Relaxed point defects in HfZr3O8 (I-42m)

Each is one defect in a periodic cell, named by the atoms that it adds and removes. Nearby atoms may have rearranged, and its site needn't be the most stable one. Unless it was free, the lattice is the bulk crystal's, which may come from another functional.

One interstitial Sc atom (Hf5O40ScZr15, charge +1), loosely relaxed in r2SCAN:
61
Lattice="7.6267 2.5422 -5.2219 -2.5422 7.6267 -5.2219 7.6267 2.5422 5.2219" pbc="T T T"
Zr 5.255 7.599 -7.864
Zr 7.546 10.156 -7.859
O 3.962 9.017 -6.931
O 6.315 6.25 -6.755
O 6.457 8.836 -6.329
O 3.66 6.484 -6.214
O 1.405 8.723 -6.217
Zr 10.157 10.152 -5.56
Zr 5.084 10.138 -5.359
Zr 5.058 5.132 -5.283
Hf 7.689 7.637 -5.157
Hf 12.637 12.662 -5.157
Hf 2.538 7.608 -4.863
O 8.912 3.766 -4.201
O 1.232 6.253 -4.177
O 6.326 6.362 -4.2
O 3.844 8.961 -4.172
O 9.012 8.976 -4.231
O 11.318 11.318 -4.229
O 3.82 3.88 -4.124
O -1.321 6.395 -3.771
O 6.395 8.818 -3.769
O 6.411 3.781 -3.723
O 8.826 6.343 -3.724
O 3.765 6.39 -3.606
O 1.305 8.824 -3.609
O 11.558 8.737 -3.534
Zr 5.089 2.7 -2.591
Zr 2.519 4.994 -2.591
Zr 7.617 5.067 -2.63
Zr 10.148 7.425 -2.595
Zr 5.147 7.604 -2.637
Sc 10.159 10.146 -2.603
Zr 7.444 10.161 -2.641
O 8.729 8.729 -1.716
O 8.779 3.707 -1.611
O 1.318 6.381 -1.624
O 6.449 6.418 -1.606
O 3.745 8.831 -1.625
O 1.293 1.335 -1.533
O 3.729 3.738 -1.473
O 11.502 6.381 -1.469
O 11.323 3.845 -1.053
O 6.236 8.922 -1.111
O 1.253 3.847 -1.048
O 6.286 3.888 -1.042
O 8.945 6.239 -1.042
O 3.905 6.282 -1.048
O 13.981 6.281 -1.048
Zr 2.557 2.454 -0.062
Zr 7.612 7.624 -0.138
Hf 5.054 5.056 0.142
Hf 10.187 5.083 0.14
O 8.838 3.765 1.016
O 6.405 6.365 1.016
O 3.792 3.71 1.096
O 6.284 3.884 1.571
O 8.958 6.247 1.57
O 11.315 3.932 1.679
Zr 5.093 2.597 2.628
Zr 7.621 5.068 2.612

One interstitial Sc atom (Hf5O40ScZr15, charge -1), loosely relaxed in r2SCAN:
61
Lattice="7.6267 2.5422 -5.2219 -2.5422 7.6267 -5.2219 7.6267 2.5422 5.2219" pbc="T T T"
Zr 5.08 7.641 -7.853
Zr 7.634 10.181 -7.826
O 6.41 6.39 -6.778
O 3.761 8.834 -6.801
O 8.846 8.864 -6.779
O 3.886 6.337 -6.318
O 6.304 8.886 -6.301
O 8.868 11.414 -6.244
Hf 7.631 7.622 -5.385
Hf 2.542 7.57 -5.34
Zr 5.135 5.091 -5.153
Zr 10.123 10.167 -5.151
Zr 5.116 10.152 -5.13
O 3.77 3.8 -4.194
O 3.719 8.848 -4.188
O 11.486 11.457 -4.192
O 8.844 3.742 -4.141
O 6.41 6.417 -4.142
O 1.294 6.453 -4.137
O 8.836 8.845 -4.146
O 6.273 3.822 -3.681
O -1.258 6.331 -3.674
O 3.806 6.293 -3.75
O 8.978 6.269 -3.695
O 6.264 8.998 -3.683
O 11.443 8.963 -3.748
O 8.983 11.433 -3.676
Zr 5.087 2.543 -2.594
Zr 7.622 4.94 -2.592
Zr 2.545 5.071 -2.633
Zr 4.931 7.637 -2.639
Sc 7.623 7.63 -2.59
Zr 10.319 7.619 -2.641
Zr 7.63 10.316 -2.591
O 3.869 3.879 -1.582
O 1.23 1.291 -1.479
O 8.935 3.791 -1.478
O 6.252 6.277 -1.539
O 11.446 6.289 -1.525
O 3.803 8.964 -1.522
O 9.004 8.978 -1.542
O 1.324 3.823 -1.091
O 3.742 6.378 -1.096
O 8.87 6.376 -1.109
O 6.382 8.88 -1.1
O 3.806 1.32 -1.019
O 6.362 3.769 -1.021
O 14.008 6.382 -1.027
Hf 5.086 5.142 -0.117
Hf 10.145 5.138 -0.076
Hf 5.107 10.122 -0.074
Zr 2.508 2.558 0.094
Zr 7.626 7.629 0.138
O 3.902 3.866 1.031
O 8.951 3.887 1.078
O 6.332 6.263 1.087
O 8.889 6.378 1.539
O 3.712 1.373 1.608
O 6.453 3.718 1.603
Zr 5.086 2.546 2.604
Zr 7.62 5.075 2.615

One interstitial Sc atom (Hf5O40ScZr15, atomic moments summing to 0.9 μB), loosely relaxed in r2SCAN:
61
Lattice="7.6267 2.5422 -5.2219 -2.5422 7.6267 -5.2219 7.6267 2.5422 5.2219" pbc="T T T"
Zr 5.055 7.643 -7.857
Zr 7.631 10.202 -7.828
O 6.417 6.397 -6.814
O 3.755 8.838 -6.798
O 8.839 8.855 -6.815
O 3.898 6.34 -6.324
O 6.294 8.901 -6.281
O 8.866 11.414 -6.244
Hf 7.63 7.624 -5.475
Hf 2.557 7.579 -5.353
Zr 5.139 5.091 -5.16
Zr 10.116 10.168 -5.161
Zr 5.106 10.168 -5.115
O 3.766 3.799 -4.189
O 1.301 6.457 -4.171
O 6.448 6.456 -4.193
O 3.715 8.847 -4.189
O 8.799 8.807 -4.193
O 11.488 11.459 -4.186
O 8.843 3.729 -4.135
O 3.826 6.293 -3.755
O 11.424 8.964 -3.753
O 6.267 3.843 -3.675
O 1.246 3.853 -3.651
O 8.988 11.414 -3.673
O 9.01 6.238 -3.613
O -1.244 6.315 -3.645
O 6.235 9.026 -3.601
Zr 5.086 2.544 -2.6
Zr 7.625 4.927 -2.586
Zr 2.573 5.07 -2.637
Zr 4.909 7.638 -2.64
Sc 7.625 7.628 -2.579
Zr 10.338 7.617 -2.641
Zr 7.628 10.332 -2.586
O 3.874 3.875 -1.578
O 6.224 6.254 -1.618
O 9.029 9 -1.618
O 1.23 1.279 -1.473
O 8.936 3.804 -1.473
O 11.443 6.294 -1.52
O 3.806 8.959 -1.517
O 1.335 3.81 -1.068
O 3.728 6.374 -1.101
O 8.851 6.393 -1.059
O 6.4 8.862 -1.053
O 3.805 1.32 -1.014
O 6.364 3.766 -1.016
O 14.009 6.384 -1.024
Hf 5.07 5.133 -0.132
Hf 10.147 5.138 -0.07
Hf 5.106 10.12 -0.07
Zr 2.521 2.543 0.105
Zr 7.626 7.628 0.199
O 3.909 3.868 1.032
O 8.951 3.902 1.086
O 6.324 6.258 1.051
O 3.711 1.38 1.61
O 6.454 3.709 1.608
Zr 5.085 2.544 2.609
Zr 7.624 5.052 2.613

One interstitial Sc atom (Hf12O96ScZr36, charge +3), relaxed in r2SCAN:
145
Lattice="-7.6267 -7.6267 -5.2219 7.6267 -7.6267 -5.2219 5.0844 -5.0844 10.4438" pbc="T T T"
O 1.246 -13.978 -9.397
Zr -0.032 -12.684 -7.873
O 3.96 -11.429 -6.913
O 1.276 -13.933 -6.765
O -1.292 -11.448 -6.788
O 1.309 -16.511 -6.261
O 1.247 -11.394 -6.318
O 3.775 -13.943 -6.106
Hf 2.235 -12.723 -5.218
Sc 5.083 -12.679 -5.215
Zr -5.047 -10.133 -5.224
Zr -0.044 -10.121 -5.242
Zr 5.064 -9.87 -5.246
O 3.72 -11.41 -4.406
O -1.311 -6.332 -4.28
O 3.747 -16.572 -4.169
O -1.297 -11.423 -4.199
O -3.792 -8.895 -4.184
O 1.295 -8.901 -4.202
O 6.416 -8.842 -4.161
O 3.772 -6.364 -4.201
O 1.233 -14.044 -4.135
O 1.256 -11.495 -3.693
O -1.266 -8.871 -3.686
O 3.863 -8.913 -3.681
O -3.862 -6.393 -3.702
O 1.24 -6.347 -3.694
O 6.331 -6.342 -3.658
O 3.91 -13.916 -3.581
O 6.194 -11.474 -3.562
O -6.354 -8.887 -3.634
Zr -2.547 -5.079 -2.918
Zr -2.523 -10.185 -2.663
Zr 2.515 -10.165 -2.673
Zr 2.581 -5.101 -2.666
Zr 2.552 -15.253 -2.617
Zr -0.03 -12.742 -2.567
Zr 7.583 -10.202 -2.636
Zr -5.121 -7.642 -2.59
Zr -0.018 -7.604 -2.62
Zr 5.111 -7.613 -2.581
Zr 5.081 -12.735 -2.301
O -1.356 -6.286 -1.666
O 3.81 -16.517 -1.562
O 1.326 -13.958 -1.555
O -1.315 -11.463 -1.573
O 3.745 -11.421 -1.555
O -3.754 -8.854 -1.569
O 1.287 -8.915 -1.62
O 3.842 -6.345 -1.574
O 1.263 -3.877 -1.562
O 6.432 -14.024 -1.537
O 6.372 -8.918 -1.547
O 1.228 -11.448 -1.067
O -1.202 -8.946 -1.086
O 3.851 -8.908 -1.065
O 1.315 -6.412 -1.11
O 3.841 -19.076 -1.035
O 1.269 -16.477 -1.046
O -1.224 -13.979 -1.023
O 3.868 -13.983 -0.957
O 6.311 -11.466 -0.962
O 6.35 -6.36 -1.028
O 3.807 -3.825 -1.034
O -1.204 -3.796 -0.85
Hf 0.011 -15.254 -0.003
Hf 5.108 -15.305 0.026
Zr 7.649 -12.759 0.019
Zr -2.539 -12.689 -0.001
Zr 2.507 -12.716 0.015
Hf 0.042 -10.204 -0.018
Hf 5.066 -10.163 0.029
Hf 10.11 -10.2 0.003
Zr -2.543 -7.896 -0.017
Zr 2.597 -7.67 -0.025
Zr 7.585 -7.682 0.002
Hf 0.299 -5.098 -0.034
Hf 5.076 -5.086 -0.002
O -1.22 -6.343 0.849
O 3.854 -16.541 1.039
O 6.341 -14.007 1.041
O 8.92 -11.467 1.043
O -1.248 -11.407 1.032
O 3.825 -11.443 1.021
O 1.23 -8.873 0.985
O 3.812 -6.356 1.024
O 1.228 -13.984 1.053
O 6.324 -8.911 1.052
O 1.274 -3.763 1.073
O 1.308 -16.535 1.547
O 6.39 -16.532 1.535
O 8.896 -14.002 1.533
O 1.275 -11.432 1.526
O -1.335 -8.862 1.537
O 3.803 -8.904 1.531
O 1.262 -6.295 1.521
O 3.792 -13.994 1.582
O -3.795 -11.447 1.561
O 6.369 -11.445 1.579
O 8.89 -8.919 1.562
O 6.328 -6.345 1.569
O 3.816 -3.822 1.558
Zr 0.03 -7.644 2.547
Zr 2.536 -15.251 2.616
Zr 7.63 -15.25 2.607
Zr 0.006 -12.705 2.584
Zr 5.077 -12.712 2.583
Zr 10.149 -12.682 2.569
Zr -2.557 -10.186 2.641
Zr 2.554 -10.185 2.605
Zr 7.614 -10.161 2.619
Zr 5.071 -7.625 2.598
Zr 2.556 -5.061 2.647
O 6.336 -13.974 3.648
O 3.818 -11.438 3.62
O 8.93 -11.382 3.646
O 1.244 -8.904 3.577
O 1.245 -13.982 3.666
O -1.27 -11.465 3.667
O 6.341 -8.887 3.664
O 3.847 -6.332 3.657
O 1.226 -3.809 3.669
O 8.825 -13.884 4.133
O 1.284 -11.445 4.146
O 1.329 -6.352 4.148
O 3.771 -13.972 4.173
O 6.368 -11.422 4.169
O -1.301 -8.921 4.155
O 3.787 -8.876 4.152
O 3.766 -3.788 4.184
Hf -2.499 -12.672 5.22
Hf 2.52 -12.715 5.183
Hf 7.559 -12.663 5.213
Zr -0.02 -10.178 5.174
Zr 10.153 -10.169 5.206
Zr 5.109 -10.119 5.186
Hf 2.578 -7.581 5.188
O 1.326 -8.915 6.138
O 6.406 -8.879 6.264
O 3.796 -6.341 6.253
O 3.88 -8.861 6.749
O 6.323 -6.333 6.804
Zr 5.11 -7.603 7.863
O 3.75 -6.375 8.878
O 6.309 -6.379 9.418

One interstitial Sc atom (Hf12O96ScZr36, charge +2, atomic moments summing to 0.9 μB), relaxed in r2SCAN:
145
Lattice="-7.6267 -7.6267 -5.2219 7.6267 -7.6267 -5.2219 5.0844 -5.0844 10.4438" pbc="T T T"
O 1.274 -13.973 -9.42
O -1.208 -13.973 -8.92
Zr 0.033 -12.681 -7.831
O 1.229 -14.026 -6.806
O -1.21 -11.38 -6.809
O 3.854 -11.388 -6.847
O 1.33 -16.575 -6.263
O -1.322 -13.914 -6.259
O 1.32 -11.479 -6.267
O -3.765 -11.456 -6.249
Zr 5.081 -10.157 -5.502
Zr 0.014 -15.238 -5.289
Zr -0.017 -10.188 -5.265
Zr -5.065 -10.149 -5.266
Hf 2.566 -12.687 -5.171
Hf -2.531 -7.617 -5.181
Hf 7.621 -7.639 -5.18
Hf 2.53 -7.611 -5.108
O 3.829 -16.541 -4.197
O 1.266 -13.992 -4.228
O -1.292 -11.432 -4.194
O 3.901 -11.36 -4.231
O 6.289 -8.992 -4.234
O -3.786 -8.907 -4.202
O 1.265 -8.935 -4.16
O 3.846 -6.341 -4.155
O -1.267 -6.361 -4.149
O 3.753 -13.997 -3.706
O 1.259 -11.506 -3.7
O -6.328 -8.837 -3.705
O -3.791 -6.362 -3.674
O -1.27 -8.885 -3.643
O 1.307 -6.395 -3.594
O 6.443 -11.534 -3.48
O 3.749 -8.824 -3.499
Zr 2.514 -15.287 -2.619
Zr 5.078 -12.944 -2.602
Zr -0.037 -12.737 -2.613
Zr -2.535 -10.173 -2.612
Zr 2.322 -10.181 -2.599
Zr 7.855 -10.156 -2.606
Zr -5.054 -7.589 -2.612
Zr -0.031 -7.612 -2.576
Zr 5.095 -7.4 -2.598
Zr -2.525 -5.1 -2.624
Zr 2.523 -5.06 -2.579
Sc 5.091 -10.176 -2.548
O 3.692 -11.576 -1.714
O 6.482 -8.77 -1.714
O 3.76 -16.588 -1.586
O 1.307 -13.941 -1.594
O -1.306 -11.482 -1.573
O -3.768 -8.846 -1.586
O 6.423 -13.981 -1.5
O 1.291 -8.825 -1.504
O -1.314 -6.395 -1.539
O 3.739 -6.375 -1.498
O 1.307 -3.786 -1.538
O -3.847 -6.306 -1.051
O 1.246 -16.482 -1.035
O 3.855 -14.052 -1.043
O -3.838 -11.404 -1.029
O 1.22 -11.386 -1.033
O -1.249 -8.939 -1.02
O 1.235 -6.328 -0.965
O -1.216 -3.878 -1.021
O 6.214 -11.3 -0.928
O 3.955 -9.049 -0.942
Zr 2.523 -12.734 -0.064
Zr -2.565 -7.644 -0.051
Zr 2.568 -17.789 -0.046
Zr 7.618 -12.704 -0.004
Zr 2.555 -7.657 -0.006
Hf 5.1 -15.264 0.063
Hf -0.021 -10.163 0.077
Hf 10.182 -10.19 0.063
Hf 0.012 -5.099 0.101
Hf 5.05 -5.082 0.081
Hf 5.081 -10.178 0.397
O 3.817 -16.527 1.026
O 1.275 -13.99 1.002
O -1.3 -11.438 1.04
O 6.333 -13.956 1.066
O 3.742 -11.492 1.097
O 8.869 -11.425 1.065
O 1.292 -8.911 1.066
O 6.399 -8.847 1.096
O -1.295 -6.385 1.062
O 3.809 -6.389 1.071
O 1.293 -3.791 1.062
O 6.347 -16.491 1.554
O 3.824 -14.018 1.565
O 8.879 -13.961 1.562
O 1.214 -11.429 1.567
O -1.233 -8.93 1.582
O 8.921 -8.926 1.561
O 1.252 -6.344 1.591
O 6.324 -6.33 1.561
O 3.83 -3.852 1.578
O 6.301 -11.402 1.689
O 3.844 -8.944 1.668
Zr 2.532 -15.263 2.604
Zr 7.603 -15.22 2.598
Zr -0.019 -12.716 2.611
Zr 10.147 -12.675 2.595
Zr -2.532 -10.18 2.619
Zr 0.026 -7.655 2.633
Zr 2.561 -5.111 2.635
Zr 5.043 -12.763 2.672
Zr 2.496 -10.217 2.659
Zr 7.655 -10.151 2.672
Zr 5.104 -7.609 2.666
O 1.221 -14.014 3.636
O 6.297 -14.035 3.685
O -1.26 -11.445 3.664
O 3.838 -11.417 3.7
O 8.939 -11.389 3.686
O 1.243 -8.93 3.674
O 6.331 -8.929 3.703
O 3.842 -6.331 3.674
O 1.255 -3.887 3.717
O 3.771 -13.952 4.197
O 8.823 -13.914 4.18
O 1.302 -11.464 4.188
O 11.459 -11.502 4.184
O -1.318 -8.894 4.193
O 3.791 -8.869 4.235
O 1.295 -6.384 4.211
O 6.382 -6.39 4.185
O 6.393 -11.477 4.275
Zr 0 -10.167 5.206
Zr 5.076 -10.163 5.223
Zr 5.074 -5.081 5.201
Hf 2.542 -7.625 5.263
Hf 7.616 -7.64 5.264
O 1.271 -8.89 6.248
O 3.807 -6.353 6.246
O 6.362 -8.906 6.294
O 3.814 -8.893 6.811
O 8.876 -8.888 6.794
O 6.372 -6.374 6.769
O 3.782 -3.794 6.782
Zr 5.118 -7.634 7.823
O 3.755 -6.404 8.81
O 6.293 -6.354 9.4
